Relaxed structures from a DFT study of an adlayer of cod on Si-terminated PtSi(011) (axes b < a < c)

They can include metastable forms and reference structures, such as a clean host or a free molecule. Learned potentials proposed many of the starting structures, and made any amorphous part.

A slab (C8H12Pt48Si48), relaxed in rev-vdW-DF2 with the first 48 atoms held:
116
Lattice="13.2958 0 0 -5.9615 11.8844 0 0 0 27.5" pbc="T T F"
Si 6.135 1.099 6
Si 12.101 1.52 6
Si 1.321 4.07 6
Si 7.286 4.491 6
Si -3.494 7.041 6
Si 2.472 7.462 6
Si 4.988 10.012 6
Si -2.342 10.433 6
Pt 3.877 0.831 6.859
Pt 8.06 2.352 6.859
Pt -0.938 3.802 6.859
Pt 3.245 5.323 6.859
Pt 7.544 6.773 6.859
Pt -1.569 8.294 6.859
Pt 2.729 9.744 6.859
Pt 6.912 11.265 6.859
Pt 10.164 0.376 7.21
Pt 1.167 1.826 7.21
Pt 5.35 3.347 7.21
Pt 9.648 4.797 7.21
Pt 0.535 6.318 7.21
Pt 4.834 7.768 7.21
Pt -4.279 9.289 7.21
Pt 0.019 10.739 7.21
Si 7.906 0.108 8.069
Si 10.422 2.658 8.069
Si 3.091 3.079 8.069
Si 5.607 5.629 8.069
Si -1.723 6.051 8.069
Si 0.793 8.601 8.069
Si 6.758 9.022 8.069
Si -4.021 11.572 8.069
Si 4.608 0.151 9.099
Si 7.124 2.701 9.099
Si -0.206 3.122 9.099
Si 2.31 5.672 9.099
Si 8.275 6.093 9.099
Si -2.505 8.643 9.099
Si 3.461 9.065 9.099
Si 5.977 11.615 9.099
Pt 0.567 0.984 9.958
Pt 4.866 2.433 9.958
Pt 9.049 3.955 9.958
Pt 0.051 5.405 9.958
Pt 4.234 6.926 9.958
Pt 8.533 8.376 9.958
Pt -0.58 9.897 9.958
Pt 3.719 11.347 9.958
Pt 6.94 0.51 10.227
Pt 11.172 1.956 10.294
Pt 2.138 3.445 10.266
Pt 6.36 4.936 10.264
Pt -2.67 6.419 10.277
Pt 1.535 7.89 10.257
Pt 5.813 9.381 10.26
Pt -3.271 10.874 10.261
Si 1.714 10.224 10.976
Si 2.833 1.298 11.117
Si 8.947 1.637 11.137
Si -1.972 4.27 11.132
Si 4.131 4.601 11.125
Si 6.526 7.235 11.113
Si 7.794 10.552 11.13
Si -0.69 7.574 11.164
Si -0.492 1.215 12.311
Si 5.517 1.66 12.271
Si 8.069 4.188 12.297
Si 0.691 4.612 12.306
Si 3.24 7.091 12.265
Si 9.232 7.589 12.305
Si -1.619 10.123 12.307
Si 4.388 10.544 12.287
Pt 0.385 11.334 12.852
Pt 1.517 2.422 13.034
Pt 5.217 8.342 13.016
Pt 2.442 9.269 12.979
Pt 5.734 3.941 13.05
Pt 10.041 5.422 13.065
Pt 0.881 6.902 13.11
Pt -3.919 9.89 13.073
Pt 3.559 0.429 13.195
Pt 10.469 0.895 13.189
Pt 7.842 1.893 13.217
Pt -1.278 3.366 13.219
Pt 3.015 4.848 13.21
Pt 7.258 6.353 13.193
Pt 6.678 10.808 13.215
Pt -1.74 7.896 13.306
Si 0.308 9.209 14.146
Si 2.46 11.495 14.122
Si 1.277 0.184 14.168
Si 3.805 2.706 14.17
Si 9.747 3.141 14.185
Si -1 5.672 14.174
Si 4.973 6.093 14.163
Si 7.461 8.638 14.161
C 0.833 9.808 15.919
C 2.005 10.857 15.908
H 1.252 8.875 16.343
H 3.548 9.386 16.314
H -0.842 11.128 16.355
H 4.105 11.056 16.43
H 1.628 11.787 16.377
C 3.258 10.389 16.675
H -1.12 9.429 16.765
C -0.36 10.232 16.786
C 3.102 10.383 18.214
C 0.032 10.522 18.258
H 0.597 11.468 18.297
H 2.765 11.388 18.522
H 4.105 10.248 18.649
C 2.183 9.33 18.78
C 0.846 9.408 18.843
H -0.89 10.68 18.839
H 2.666 8.428 19.169
H 0.294 8.565 19.272

A slab (C8H12Pt48Si48), relaxed in rev-vdW-DF2 with the first 48 atoms held:
116
Lattice="13.2958 0 0 -5.9615 11.8844 0 0 0 27.5" pbc="T T F"
Si 6.135 1.099 6
Si 12.101 1.52 6
Si 1.321 4.07 6
Si 7.286 4.491 6
Si -3.494 7.041 6
Si 2.472 7.462 6
Si 4.988 10.012 6
Si -2.342 10.433 6
Pt 3.877 0.831 6.859
Pt 8.06 2.352 6.859
Pt -0.938 3.802 6.859
Pt 3.245 5.323 6.859
Pt 7.544 6.773 6.859
Pt -1.569 8.294 6.859
Pt 2.729 9.744 6.859
Pt 6.912 11.265 6.859
Pt 10.164 0.376 7.21
Pt 1.167 1.826 7.21
Pt 5.35 3.347 7.21
Pt 9.648 4.797 7.21
Pt 0.535 6.318 7.21
Pt 4.834 7.768 7.21
Pt -4.279 9.289 7.21
Pt 0.019 10.739 7.21
Si 7.906 0.108 8.069
Si 10.422 2.658 8.069
Si 3.091 3.079 8.069
Si 5.607 5.629 8.069
Si -1.723 6.051 8.069
Si 0.793 8.601 8.069
Si 6.758 9.022 8.069
Si -4.021 11.572 8.069
Si 4.608 0.151 9.099
Si 7.124 2.701 9.099
Si -0.206 3.122 9.099
Si 2.31 5.672 9.099
Si 8.275 6.093 9.099
Si -2.505 8.643 9.099
Si 3.461 9.065 9.099
Si 5.977 11.615 9.099
Pt 0.567 0.984 9.958
Pt 4.866 2.433 9.958
Pt 9.049 3.955 9.958
Pt 0.051 5.405 9.958
Pt 4.234 6.926 9.958
Pt 8.533 8.376 9.958
Pt -0.58 9.897 9.958
Pt 3.719 11.347 9.958
Pt 5.794 9.424 10.224
Pt 6.952 0.474 10.266
Pt 11.173 1.965 10.265
Pt 2.144 3.448 10.278
Pt 6.35 4.92 10.26
Pt -2.669 6.411 10.26
Pt 1.542 7.903 10.262
Pt -3.271 10.869 10.295
Si 6.531 7.252 10.978
Si 2.842 1.299 11.132
Si 8.945 1.631 11.125
Si -1.957 4.265 11.113
Si -0.689 7.582 11.13
Si 1.685 10.212 11.117
Si 7.8 10.55 11.137
Si 4.125 4.602 11.164
Si -0.415 1.216 12.296
Si 5.503 1.643 12.306
Si 8.05 4.122 12.265
Si 0.748 4.618 12.304
Si 3.192 7.152 12.306
Si 9.198 7.572 12.289
Si -1.642 10.129 12.312
Si 4.367 10.573 12.27
Pt 5.197 8.361 12.844
Pt 10.546 0.97 13.05
Pt 10.029 5.371 13.017
Pt 7.253 6.298 12.987
Pt 0.366 11.336 13.033
Pt 1.556 2.45 13.065
Pt 5.693 3.931 13.117
Pt 0.893 6.919 13.074
Pt 3.533 0.396 13.219
Pt 7.827 1.878 13.21
Pt -1.226 3.382 13.193
Pt -1.806 7.837 13.214
Pt 2.409 9.343 13.195
Pt -3.978 9.808 13.192
Pt 6.691 10.805 13.214
Pt 3.07 4.923 13.304
Si 5.117 6.24 14.144
Si 7.267 8.525 14.129
Si 1.261 0.169 14.184
Si 3.81 2.701 14.176
Si 9.785 3.122 14.162
Si -1.022 5.667 14.16
Si 0.127 9.098 14.168
Si 2.655 11.62 14.17
C 5.584 6.878 15.924
C 6.761 7.921 15.907
H 8.439 6.592 16.305
H 6.357 8.857 16.34
H 5.965 5.95 16.393
H 4.062 8.363 16.355
H 3.497 6.698 16.499
C 4.354 7.361 16.716
C 7.975 7.493 16.745
H 8.739 8.29 16.7
C 7.618 7.212 18.227
H 7.047 6.27 18.283
C 4.548 7.378 18.251
H 4.883 6.372 18.559
H 3.558 7.525 18.711
H 8.553 7.05 18.785
C 6.827 8.335 18.826
C 5.49 8.425 18.79
H 7.396 9.174 19.238
H 5.024 9.333 19.186

A slab (C8H12Pt48Si48), relaxed in rev-vdW-DF2 with the first 48 atoms held:
116
Lattice="13.2958 0 0 -5.9615 11.8844 0 0 0 27.5" pbc="T T F"
Si 6.135 1.099 6
Si 12.101 1.52 6
Si 1.321 4.07 6
Si 7.286 4.491 6
Si -3.494 7.041 6
Si 2.472 7.462 6
Si 4.988 10.012 6
Si -2.342 10.433 6
Pt 3.877 0.831 6.859
Pt 8.06 2.352 6.859
Pt -0.938 3.802 6.859
Pt 3.245 5.323 6.859
Pt 7.544 6.773 6.859
Pt -1.569 8.294 6.859
Pt 2.729 9.744 6.859
Pt 6.912 11.265 6.859
Pt 10.164 0.376 7.21
Pt 1.167 1.826 7.21
Pt 5.35 3.347 7.21
Pt 9.648 4.797 7.21
Pt 0.535 6.318 7.21
Pt 4.834 7.768 7.21
Pt -4.279 9.289 7.21
Pt 0.019 10.739 7.21
Si 7.906 0.108 8.069
Si 10.422 2.658 8.069
Si 3.091 3.079 8.069
Si 5.607 5.629 8.069
Si -1.723 6.051 8.069
Si 0.793 8.601 8.069
Si 6.758 9.022 8.069
Si -4.021 11.572 8.069
Si 4.608 0.151 9.099
Si 7.124 2.701 9.099
Si -0.206 3.122 9.099
Si 2.31 5.672 9.099
Si 8.275 6.093 9.099
Si -2.505 8.643 9.099
Si 3.461 9.065 9.099
Si 5.977 11.615 9.099
Pt 0.567 0.984 9.958
Pt 4.866 2.433 9.958
Pt 9.049 3.955 9.958
Pt 0.051 5.405 9.958
Pt 4.234 6.926 9.958
Pt 8.533 8.376 9.958
Pt -0.58 9.897 9.958
Pt 3.719 11.347 9.958
Pt 1.584 7.923 10.215
Pt 6.941 0.464 10.296
Pt 11.175 1.976 10.278
Pt 2.133 3.437 10.262
Pt 6.363 4.94 10.265
Pt -2.691 6.396 10.264
Pt 5.802 9.382 10.265
Pt -3.275 10.887 10.259
Si -0.691 7.605 10.977
Si 2.846 1.297 11.129
Si 8.943 1.636 11.133
Si 4.134 4.598 11.116
Si 6.503 7.24 11.126
Si 1.694 10.217 11.139
Si 7.785 10.561 11.112
Si -1.979 4.265 11.166
Si -0.446 1.252 12.303
Si 5.553 1.585 12.313
Si 8.062 4.168 12.309
Si 0.721 4.573 12.308
Si 3.255 7.155 12.269
Si 9.137 7.554 12.265
Si -1.594 10.127 12.292
Si 4.368 10.571 12.297
Pt 0.903 6.912 12.816
Pt 5.733 3.922 13.033
Pt -1.857 7.817 12.998
Pt -3.934 9.882 13.015
Pt 10.55 1.001 13.067
Pt 1.546 2.412 13.073
Pt 10.017 5.364 13.138
Pt 5.195 8.373 13.051
Pt 3.577 0.411 13.212
Pt 7.829 1.848 13.222
Pt 3.031 4.852 13.193
Pt 7.227 6.351 13.21
Pt 2.42 9.336 13.216
Pt 6.67 10.817 13.192
Pt 0.352 11.238 13.191
Pt -1.215 3.462 13.301
Si -0.958 5.878 14.148
Si 0.133 8.825 14.13
Si 1.286 0.139 14.158
Si 3.837 2.705 14.167
Si 9.764 3.125 14.183
Si 4.955 6.092 14.171
Si 7.46 8.658 14.159
Si 2.681 11.598 14.191
H 0.721 6.151 15.87
C -0.314 6.535 15.861
C -0.244 8.103 15.905
H 2.513 7.696 16.083
H -1.252 8.482 16.153
H 1.035 9.713 16.61
H -1.062 4.811 16.91
C 0.774 8.687 16.927
C -1.054 5.908 17.048
H -2.11 6.232 17.056
C 2.083 7.907 17.085
H 2.828 8.578 17.553
C 2.077 6.626 17.877
H 0.297 8.807 17.91
H 3.081 6.2 17.997
C 1.074 5.941 18.45
C -0.407 6.23 18.416
H -0.62 7.275 18.678
H 1.356 5.019 18.969
H -0.91 5.621 19.183

A slab (C8H12Pt48Si48), relaxed in rev-vdW-DF2 with the first 48 atoms held:
116
Lattice="13.2958 0 0 -5.9615 11.8844 0 0 0 27.5" pbc="T T F"
Si 6.135 1.099 6
Si 12.101 1.52 6
Si 1.321 4.07 6
Si 7.286 4.491 6
Si -3.494 7.041 6
Si 2.472 7.462 6
Si 4.988 10.012 6
Si -2.342 10.433 6
Pt 3.877 0.831 6.859
Pt 8.06 2.352 6.859
Pt -0.938 3.802 6.859
Pt 3.245 5.323 6.859
Pt 7.544 6.773 6.859
Pt -1.569 8.294 6.859
Pt 2.729 9.744 6.859
Pt 6.912 11.265 6.859
Pt 10.164 0.376 7.21
Pt 1.167 1.826 7.21
Pt 5.35 3.347 7.21
Pt 9.648 4.797 7.21
Pt 0.535 6.318 7.21
Pt 4.834 7.768 7.21
Pt -4.279 9.289 7.21
Pt 0.019 10.739 7.21
Si 7.906 0.108 8.069
Si 10.422 2.658 8.069
Si 3.091 3.079 8.069
Si 5.607 5.629 8.069
Si -1.723 6.051 8.069
Si 0.793 8.601 8.069
Si 6.758 9.022 8.069
Si -4.021 11.572 8.069
Si 4.608 0.151 9.099
Si 7.124 2.701 9.099
Si -0.206 3.122 9.099
Si 2.31 5.672 9.099
Si 8.275 6.093 9.099
Si -2.505 8.643 9.099
Si 3.461 9.065 9.099
Si 5.977 11.615 9.099
Pt 0.567 0.984 9.958
Pt 4.866 2.433 9.958
Pt 9.049 3.955 9.958
Pt 0.051 5.405 9.958
Pt 4.234 6.926 9.958
Pt 8.533 8.376 9.958
Pt -0.58 9.897 9.958
Pt 3.719 11.347 9.958
Pt 5.793 9.426 10.23
Pt 6.953 0.475 10.267
Pt 11.175 1.964 10.264
Pt 2.144 3.448 10.277
Pt 6.348 4.916 10.252
Pt -2.667 6.411 10.26
Pt 1.543 7.903 10.26
Pt -3.273 10.87 10.295
Si 6.525 7.253 10.969
Si 2.843 1.299 11.133
Si 8.947 1.629 11.127
Si -1.955 4.264 11.113
Si -0.687 7.581 11.13
Si 1.686 10.211 11.115
Si 7.798 10.552 11.145
Si 4.125 4.601 11.164
Si -0.411 1.215 12.299
Si 5.506 1.64 12.307
Si 8.056 4.118 12.264
Si 0.753 4.617 12.306
Si 3.201 7.151 12.307
Si 9.203 7.575 12.287
Si -1.638 10.129 12.31
Si 4.377 10.572 12.271
Pt 5.206 8.361 12.861
Pt 10.032 5.372 13.015
Pt 7.256 6.295 12.962
Pt 0.372 11.334 13.033
Pt 10.551 0.969 13.052
Pt 1.562 2.449 13.068
Pt 5.699 3.931 13.115
Pt 0.899 6.919 13.071
Pt 3.539 0.395 13.22
Pt 7.83 1.876 13.212
Pt -1.222 3.382 13.193
Pt -1.802 7.836 13.215
Pt 2.417 9.342 13.191
Pt -3.971 9.81 13.189
Pt 6.698 10.809 13.233
Pt 3.076 4.922 13.306
Si 5.128 6.23 14.142
Si 7.277 8.536 14.131
Si 1.271 0.173 14.189
Si 3.817 2.702 14.183
Si 9.789 3.124 14.166
Si -1.021 5.667 14.16
Si 0.133 9.096 14.163
Si 2.661 11.618 14.168
C 5.611 6.896 15.911
H 7.788 6.958 15.9
C 6.964 7.692 15.853
H 7.315 4.69 16.126
H 4.807 7.611 16.166
H 4.826 4.992 16.613
C 5.587 5.725 16.938
H 8.126 9.188 16.882
C 7.157 8.673 17.015
H 6.376 9.454 16.989
C 6.906 4.966 17.12
H 6.676 3.991 17.589
C 8.005 5.602 17.93
H 5.234 6.085 17.915
H 8.858 4.929 18.084
C 7.147 7.981 18.399
C 8.109 6.822 18.482
H 6.121 7.672 18.638
H 9.04 7.028 19.021
H 7.42 8.731 19.157

A slab (C8H12Pt48Si48), relaxed in rev-vdW-DF2 with the first 48 atoms held:
116
Lattice="13.2958 0 0 -5.9615 11.8844 0 0 0 27.5" pbc="T T F"
Si 6.135 1.099 6
Si 12.101 1.52 6
Si 1.321 4.07 6
Si 7.286 4.491 6
Si -3.494 7.041 6
Si 2.472 7.462 6
Si 4.988 10.012 6
Si -2.342 10.433 6
Pt 3.877 0.831 6.859
Pt 8.06 2.352 6.859
Pt -0.938 3.802 6.859
Pt 3.245 5.323 6.859
Pt 7.544 6.773 6.859
Pt -1.569 8.294 6.859
Pt 2.729 9.744 6.859
Pt 6.912 11.265 6.859
Pt 10.164 0.376 7.21
Pt 1.167 1.826 7.21
Pt 5.35 3.347 7.21
Pt 9.648 4.797 7.21
Pt 0.535 6.318 7.21
Pt 4.834 7.768 7.21
Pt -4.279 9.289 7.21
Pt 0.019 10.739 7.21
Si 7.906 0.108 8.069
Si 10.422 2.658 8.069
Si 3.091 3.079 8.069
Si 5.607 5.629 8.069
Si -1.723 6.051 8.069
Si 0.793 8.601 8.069
Si 6.758 9.022 8.069
Si -4.021 11.572 8.069
Si 4.608 0.151 9.099
Si 7.124 2.701 9.099
Si -0.206 3.122 9.099
Si 2.31 5.672 9.099
Si 8.275 6.093 9.099
Si -2.505 8.643 9.099
Si 3.461 9.065 9.099
Si 5.977 11.615 9.099
Pt 0.567 0.984 9.958
Pt 4.866 2.433 9.958
Pt 9.049 3.955 9.958
Pt 0.051 5.405 9.958
Pt 4.234 6.926 9.958
Pt 8.533 8.376 9.958
Pt -0.58 9.897 9.958
Pt 3.719 11.347 9.958
Pt 5.797 9.425 10.218
Pt 6.951 0.475 10.265
Pt 11.173 1.965 10.265
Pt 2.144 3.447 10.278
Pt 6.35 4.918 10.262
Pt -2.67 6.411 10.259
Pt 1.543 7.904 10.262
Pt -3.271 10.87 10.295
Si 6.533 7.25 10.977
Si 2.841 1.299 11.133
Si 8.944 1.63 11.126
Si -1.958 4.265 11.112
Si -0.689 7.582 11.129
Si 1.683 10.213 11.116
Si 7.799 10.552 11.14
Si 4.126 4.6 11.166
Si -0.417 1.215 12.297
Si 5.5 1.645 12.309
Si 8.045 4.124 12.265
Si 0.747 4.618 12.303
Si 3.193 7.151 12.308
Si 9.195 7.573 12.291
Si -1.645 10.13 12.312
Si 4.365 10.573 12.27
Pt 5.2 8.362 12.824
Pt 10.025 5.371 13.015
Pt 7.249 6.301 12.993
Pt 0.364 11.338 13.033
Pt 10.544 0.97 13.051
Pt 1.554 2.45 13.067
Pt 5.693 3.93 13.134
Pt 0.891 6.919 13.072
Pt 3.531 0.397 13.222
Pt 7.826 1.879 13.21
Pt -1.229 3.383 13.192
Pt -1.808 7.837 13.213
Pt 2.407 9.341 13.193
Pt -3.98 9.81 13.191
Pt 6.688 10.805 13.22
Pt 3.068 4.921 13.302
Si 5.115 6.232 14.147
Si 7.258 8.532 14.131
Si 1.259 0.169 14.191
Si 3.806 2.7 14.182
Si 9.783 3.123 14.16
Si -1.024 5.667 14.158
Si 0.126 9.098 14.166
Si 2.652 11.616 14.171
C 5.442 7.069 15.87
H 4.623 7.807 15.924
C 6.801 7.854 15.904
H 7.604 7.13 16.138
H 5.128 10.076 16.172
H 7.627 9.742 16.602
H 4.291 5.583 16.922
C 6.863 9.018 16.938
H 6.038 5.297 16.986
C 5.268 6.087 17.034
C 5.559 9.79 17.155
H 5.809 10.759 17.624
H 7.232 8.645 17.904
C 4.473 9.159 17.987
H 3.631 9.839 18.166
C 5.318 6.769 18.422
C 4.371 7.938 18.536
H 6.353 7.064 18.64
H 3.453 7.739 19.097
H 5.055 6.017 19.182

A slab (C16H24Pt48Si48), relaxed in rev-vdW-DF2 with the first 48 atoms held:
136
Lattice="13.2958 0 0 -5.9615 11.8844 0 0 0 27.5" pbc="T T F"
Si 6.135 1.099 6
Si 12.101 1.52 6
Si 1.321 4.07 6
Si 7.286 4.491 6
Si -3.494 7.041 6
Si 2.472 7.462 6
Si 4.988 10.012 6
Si -2.342 10.433 6
Pt 3.877 0.831 6.859
Pt 8.06 2.352 6.859
Pt -0.938 3.802 6.859
Pt 3.245 5.323 6.859
Pt 7.544 6.773 6.859
Pt -1.569 8.294 6.859
Pt 2.729 9.744 6.859
Pt 6.912 11.265 6.859
Pt 10.164 0.376 7.21
Pt 1.167 1.826 7.21
Pt 5.35 3.347 7.21
Pt 9.648 4.797 7.21
Pt 0.535 6.318 7.21
Pt 4.834 7.768 7.21
Pt -4.279 9.289 7.21
Pt 0.019 10.739 7.21
Si 7.906 0.108 8.069
Si 10.422 2.658 8.069
Si 3.091 3.079 8.069
Si 5.607 5.629 8.069
Si -1.723 6.051 8.069
Si 0.793 8.601 8.069
Si 6.758 9.022 8.069
Si -4.021 11.572 8.069
Si 4.608 0.151 9.099
Si 7.124 2.701 9.099
Si -0.206 3.122 9.099
Si 2.31 5.672 9.099
Si 8.275 6.093 9.099
Si -2.505 8.643 9.099
Si 3.461 9.065 9.099
Si 5.977 11.615 9.099
Pt 0.567 0.984 9.958
Pt 4.866 2.433 9.958
Pt 9.049 3.955 9.958
Pt 0.051 5.405 9.958
Pt 4.234 6.926 9.958
Pt 8.533 8.376 9.958
Pt -0.58 9.897 9.958
Pt 3.719 11.347 9.958
Pt 6.936 0.502 10.223
Pt 6.397 4.942 10.224
Pt 11.174 1.956 10.296
Pt 2.124 3.426 10.257
Pt -2.676 6.415 10.276
Pt 1.526 7.894 10.255
Pt 5.801 9.371 10.29
Pt -3.274 10.88 10.273
Si 4.128 4.626 10.984
Si 1.719 10.219 10.98
Si 8.951 1.623 11.136
Si -1.984 4.267 11.138
Si 6.516 7.239 11.135
Si 7.789 10.551 11.143
Si 2.822 1.291 11.163
Si -0.703 7.579 11.158
Si -0.486 1.187 12.335
Si 5.505 1.621 12.287
Si 8.089 4.179 12.285
Si 0.606 4.588 12.289
Si 3.221 7.09 12.262
Si 9.202 7.606 12.314
Si -1.643 10.155 12.315
Si 4.402 10.487 12.313
Pt 5.731 3.927 12.847
Pt 0.379 11.32 12.851
Pt 2.925 4.829 12.987
Pt 2.435 9.256 12.993
Pt 1.498 2.395 13.099
Pt 10.02 5.434 13.065
Pt 0.84 6.899 13.098
Pt -3.914 9.91 13.096
Pt 10.473 0.865 13.176
Pt 7.844 1.872 13.208
Pt -1.31 3.346 13.231
Pt 7.239 6.349 13.21
Pt 5.162 8.244 13.167
Pt 6.664 10.754 13.238
Pt 3.573 0.494 13.304
Pt -1.77 7.906 13.295
Si 3.845 2.904 14.13
Si 4.927 5.838 14.122
Si 0.289 9.19 14.137
Si 2.458 11.481 14.123
Si 1.255 0.173 14.186
Si 9.73 3.124 14.201
Si -1.035 5.671 14.176
Si 7.467 8.605 14.192
C 4.199 3.598 15.914
C 4.611 5.116 15.907
C 0.782 9.816 15.913
C 1.942 10.881 15.91
H 5.625 5.17 16.344
H 2.673 6.035 16.289
H -0.934 11.108 16.253
H 1.537 11.821 16.336
H 6.204 2.898 16.362
H 3.196 3.523 16.378
H 1.199 8.897 16.367
H 3.485 9.446 16.423
H 4.964 1.645 16.474
H 4.02 11.125 16.497
C 5.172 2.706 16.709
C 3.679 6.005 16.745
H 4.063 7.042 16.725
H -1.183 9.423 16.722
C -0.442 10.243 16.734
C 3.171 10.458 16.738
C 5.08 2.864 18.245
H 2.972 4.603 18.248
C 3.558 5.536 18.218
C -0.104 10.602 18.203
H 0.45 11.555 18.219
C 2.968 10.508 18.27
H 4.026 2.707 18.536
H 2.609 11.521 18.528
H 5.649 2.039 18.704
H 3.957 10.405 18.743
H -1.047 10.773 18.747
C 5.584 4.169 18.808
C 4.904 5.324 18.84
H 2.98 6.29 18.777
C 0.704 9.526 18.863
C 2.044 9.469 18.851
H 6.598 4.155 19.222
H 5.394 6.205 19.27
H 2.526 8.595 19.303
H 0.149 8.694 19.31

A slab (C16H24Pt48Si48), relaxed in rev-vdW-DF2 with the first 48 atoms held:
136
Lattice="13.2958 0 0 -5.9615 11.8844 0 0 0 27.5" pbc="T T F"
Si 6.135 1.099 6
Si 12.101 1.52 6
Si 1.321 4.07 6
Si 7.286 4.491 6
Si -3.494 7.041 6
Si 2.472 7.462 6
Si 4.988 10.012 6
Si -2.342 10.433 6
Pt 3.877 0.831 6.859
Pt 8.06 2.352 6.859
Pt -0.938 3.802 6.859
Pt 3.245 5.323 6.859
Pt 7.544 6.773 6.859
Pt -1.569 8.294 6.859
Pt 2.729 9.744 6.859
Pt 6.912 11.265 6.859
Pt 10.164 0.376 7.21
Pt 1.167 1.826 7.21
Pt 5.35 3.347 7.21
Pt 9.648 4.797 7.21
Pt 0.535 6.318 7.21
Pt 4.834 7.768 7.21
Pt -4.279 9.289 7.21
Pt 0.019 10.739 7.21
Si 7.906 0.108 8.069
Si 10.422 2.658 8.069
Si 3.091 3.079 8.069
Si 5.607 5.629 8.069
Si -1.723 6.051 8.069
Si 0.793 8.601 8.069
Si 6.758 9.022 8.069
Si -4.021 11.572 8.069
Si 4.608 0.151 9.099
Si 7.124 2.701 9.099
Si -0.206 3.122 9.099
Si 2.31 5.672 9.099
Si 8.275 6.093 9.099
Si -2.505 8.643 9.099
Si 3.461 9.065 9.099
Si 5.977 11.615 9.099
Pt 0.567 0.984 9.958
Pt 4.866 2.433 9.958
Pt 9.049 3.955 9.958
Pt 0.051 5.405 9.958
Pt 4.234 6.926 9.958
Pt 8.533 8.376 9.958
Pt -0.58 9.897 9.958
Pt 3.719 11.347 9.958
Pt 6.394 4.939 10.225
Pt -2.692 6.448 10.223
Pt 6.953 0.467 10.273
Pt 11.165 1.949 10.257
Pt 2.131 3.418 10.253
Pt 1.535 7.902 10.29
Pt 5.794 9.379 10.296
Pt -3.268 10.884 10.276
Si -1.957 4.278 10.983
Si 4.124 4.632 10.979
Si 6.491 7.244 11.139
Si -0.692 7.586 11.132
Si 1.697 10.208 11.144
Si 7.797 10.54 11.139
Si 2.849 1.285 11.157
Si 8.943 1.616 11.165
Si -0.414 1.114 12.289
Si 5.573 1.601 12.315
Si 8.033 4.165 12.288
Si 0.651 4.573 12.262
Si 3.16 7.152 12.312
Si 9.16 7.62 12.285
Si -1.569 10.152 12.314
Si 4.372 10.499 12.336
Pt 9.994 5.401 12.845
Pt 5.706 3.93 12.859
Pt -1.239 3.296 12.989
Pt 2.939 4.842 12.988
Pt 10.521 0.929 13.101
Pt 1.547 2.36 13.093
Pt -3.878 9.908 13.065
Pt 0.411 11.346 13.096
Pt 7.208 6.366 13.213
Pt 0.813 6.828 13.163
Pt -1.813 7.835 13.206
Pt 5.13 8.264 13.18
Pt 2.383 9.295 13.239
Pt 6.67 10.729 13.231
Pt 3.618 0.478 13.294
Pt 7.895 1.934 13.307
Si 3.841 2.893 14.131
Si 9.926 3.26 14.138
Si -1.23 5.542 14.111
Si 4.916 5.859 14.133
Si 1.291 0.134 14.176
Si 7.483 8.614 14.203
Si 0.102 9.049 14.193
Si 2.684 11.6 14.186
C 4.146 3.613 15.917
C 10.401 3.9 15.913
C -1.721 4.946 15.904
C 4.577 5.128 15.911
H 8.708 5.233 16.23
H 2.65 6.085 16.23
H 3.123 3.557 16.34
H -2.109 5.89 16.335
H 10.799 2.982 16.384
H -0.203 3.482 16.414
H 5.584 5.172 16.368
H 4.858 1.653 16.522
H 6.118 2.885 16.451
H 0.361 5.154 16.484
H 8.425 3.554 16.718
C 9.18 4.362 16.721
C -0.498 4.5 16.727
C 3.639 6.037 16.72
H 4.04 7.067 16.705
C 5.07 2.712 16.758
H 2.853 4.659 18.205
C 9.523 4.729 18.187
C 3.457 5.582 18.189
H 10.095 5.671 18.196
C 4.922 2.88 18.289
C -0.702 4.558 18.26
H 3.854 2.745 18.538
H -1.034 5.581 18.515
H 0.284 4.43 18.735
H 8.582 4.928 18.725
H 2.876 6.352 18.723
H 5.456 2.046 18.771
C -1.654 3.544 18.843
C 10.304 3.64 18.857
C 5.428 4.177 18.867
C 4.774 5.348 18.864
H -1.197 2.657 19.292
H 9.728 2.824 19.307
H 6.418 4.142 19.332
H 5.262 6.22 19.312
